Relaxed structures from a DFT study of N on O's site in amorphous In-Ga-Zn oxide (In:Ga:Zn = 1:2:1)

They can include metastable forms and reference structures, such as a clean host or a free molecule. Learned potentials proposed many of the starting structures, and made any amorphous part.

A periodic cell (Ga36In18NO98Zn18, charge -1), relaxed in HSE06:
171
Lattice="13.0268 0 0 0 13.0268 0 0 0 13.0268" pbc="T T T"
O 12.828 3.747 0.049
Ga 3.36 8.255 0.003
O 8.49 12.951 0.12
Ga 10.384 8.088 0.336
O 8.106 5.407 0.525
O 4.85 9.124 0.526
O 7.013 2.556 0.61
O 10.207 9.951 0.606
Ga 8.612 1.601 0.716
O 12.363 8.464 0.69
Ga 11.988 10.334 0.725
Ga 11.297 3.15 0.94
O 0.322 11.611 0.864
Ga 1.508 5.907 1.11
Zn 8.808 11.269 1.057
O 1.786 1.257 1.208
O 2.42 4.352 1.226
Ga 0.123 0.401 1.496
O 4.283 2.361 1.515
O 2.872 7.176 1.478
O 7.335 9.94 1.586
O 11.729 1.643 1.838
Ga 9.128 5.593 2.004
O 9.672 7.382 1.958
O 10.628 4.521 2.066
Zn 5.626 8.972 2.294
Ga 3.747 3.996 2.367
O 5.524 4.534 2.43
O 0.268 6.176 2.414
In 3.357 0.469 2.466
O 8.485 1.701 2.563
In 6.34 2.271 2.6
O 6.898 7.504 2.589
Ga 8.363 8.638 2.568
Zn 12.668 8.105 2.69
O 11.978 10.095 2.729
O 2.983 11.477 2.762
O 9.66 11.951 2.75
O 5.51 0.3 2.871
In 0.893 11.046 3.082
Ga 2.708 7.877 3.164
Ga 6.453 5.875 3.258
O 1.293 8.989 3.281
N 0.319 0.03 3.401
O 4.226 8.771 3.526
O 8.181 5.203 3.619
In 11.858 5.227 3.591
Ga 9.173 0.414 3.678
Ga 10.499 10.604 3.699
Zn 12.069 1.5 3.755
O 9.193 9.365 3.988
O 3.179 3.945 4.181
O 12.49 3.391 4.278
O 3.179 0.959 4.447
O 12.058 7.108 4.524
Ga 5.998 12.567 4.458
O 6.066 2.644 4.645
In 3.499 10.38 4.57
O 2.389 6.824 4.658
O 7.735 0.143 4.802
O 10.579 0.791 4.794
O 5.566 6.295 4.768
O 5.528 10.86 4.843
Zn 1.338 3.736 4.897
Zn 3.8 5.554 5.109
Zn 4.224 2.378 5.154
O 1.665 11.11 5.218
In 1.388 0.235 5.254
Ga 8.614 4.628 5.39
Ga 0.714 7.027 5.435
O 11.149 10.999 5.415
O 10.43 5.063 5.484
O 8.57 2.855 5.75
Ga 7.137 1.638 5.837
O 1.083 2.2 6.039
O 0.61 5.252 6.043
O 5.615 0.354 6.132
Zn 11.736 3.538 6.105
Zn 10.828 6.96 6.077
Ga 11.19 12.983 6.337
O 3.739 9.197 6.444
Ga 6.125 6.473 6.497
O 0.396 8.448 6.506
In 5.99 9.924 6.648
In 0.232 10.5 6.666
O 7.588 5.408 6.777
In 9.861 10.201 6.834
O 12.95 12.601 6.776
O 9.533 8.185 6.865
O 4.424 5.772 7.018
O 7.821 10.836 7.034
O 4.042 2.389 7.135
O 11.201 1.779 7.154
Zn 3.292 7.384 7.277
O 2.659 0.205 7.409
O 6.282 8.033 7.418
Ga 4.465 0.541 7.502
Ga 2.151 2.136 7.503
Zn 9.332 2.306 7.466
O 10.017 12.234 7.592
O 7.705 1.159 7.651
Ga 8.206 12.422 7.927
O 12.277 3.974 7.998
Ga 0.824 5.054 7.976
O 1.628 6.726 8.105
O 11.388 6.76 8.135
O 11.766 9.868 8.131
O 2.231 3.861 8.161
Zn 4.293 4.192 8.247
Ga 3.357 9.902 8.162
O 4.928 10.887 8.217
O 1.7 10.597 8.319
Zn 12.96 8.056 8.413
Ga 12.297 2.185 8.605
Ga 9.864 7.765 8.625
O 9.257 3.711 8.748
O 6.022 3.509 8.945
Zn 10.779 5.025 8.855
O 0.989 1.657 8.967
In 7.515 4.955 9.005
In 1.471 12.557 9.025
O 3.677 8.297 9.079
O 4.937 0.428 9.267
Zn 5.634 7.975 9.36
O 8.932 6.483 9.513
O 7.696 12.099 9.649
O 9.734 9.286 9.719
Zn 6.065 11.067 9.766
In 6.442 1.746 9.864
O 3.561 5.056 9.981
In 11.436 10.657 10.042
O 12.757 12.279 9.999
O 11.343 1.871 10.13
O 0.732 5.068 10.054
O 6.165 6.256 10.055
Zn 2.12 3.707 10.2
In 2.22 6.838 10.174
O 0.432 7.959 10.314
O 6.584 9.238 10.515
O 8.198 1.382 10.824
In 9.616 2.905 10.775
O 10.766 4.666 10.777
O 2.464 12.392 10.929
Ga 8.395 9.234 10.972
Ga 4.19 12.979 11.004
Ga 11.875 0.409 11.119
Ga 4.825 5.664 11.127
O 10.421 12.265 11.091
O 7.937 4.289 11.168
Ga 8.589 12.555 11.292
O 5.26 11.602 11.49
O 4.986 1.506 11.616
In 9.175 6.006 11.606
In 12.49 5.367 11.686
O 3.749 7.075 11.681
O 2.512 2.799 11.842
O 12.527 10.167 11.793
O 8.135 10.779 11.959
Ga 0.391 8.433 12.111
Zn 1.34 11.22 12.094
O 8.794 7.975 12.218
O 5.213 4.355 12.393
O 12.91 0.972 12.507
O 1.005 6.555 12.485
O 10.974 6.556 12.518
O 1.991 9.343 12.49
In 6.25 10.197 12.617
Ga 4.196 2.765 12.68
Ga 7.03 4.148 12.789
Ga 1.099 2.38 12.92
O 9.88 2.657 12.906
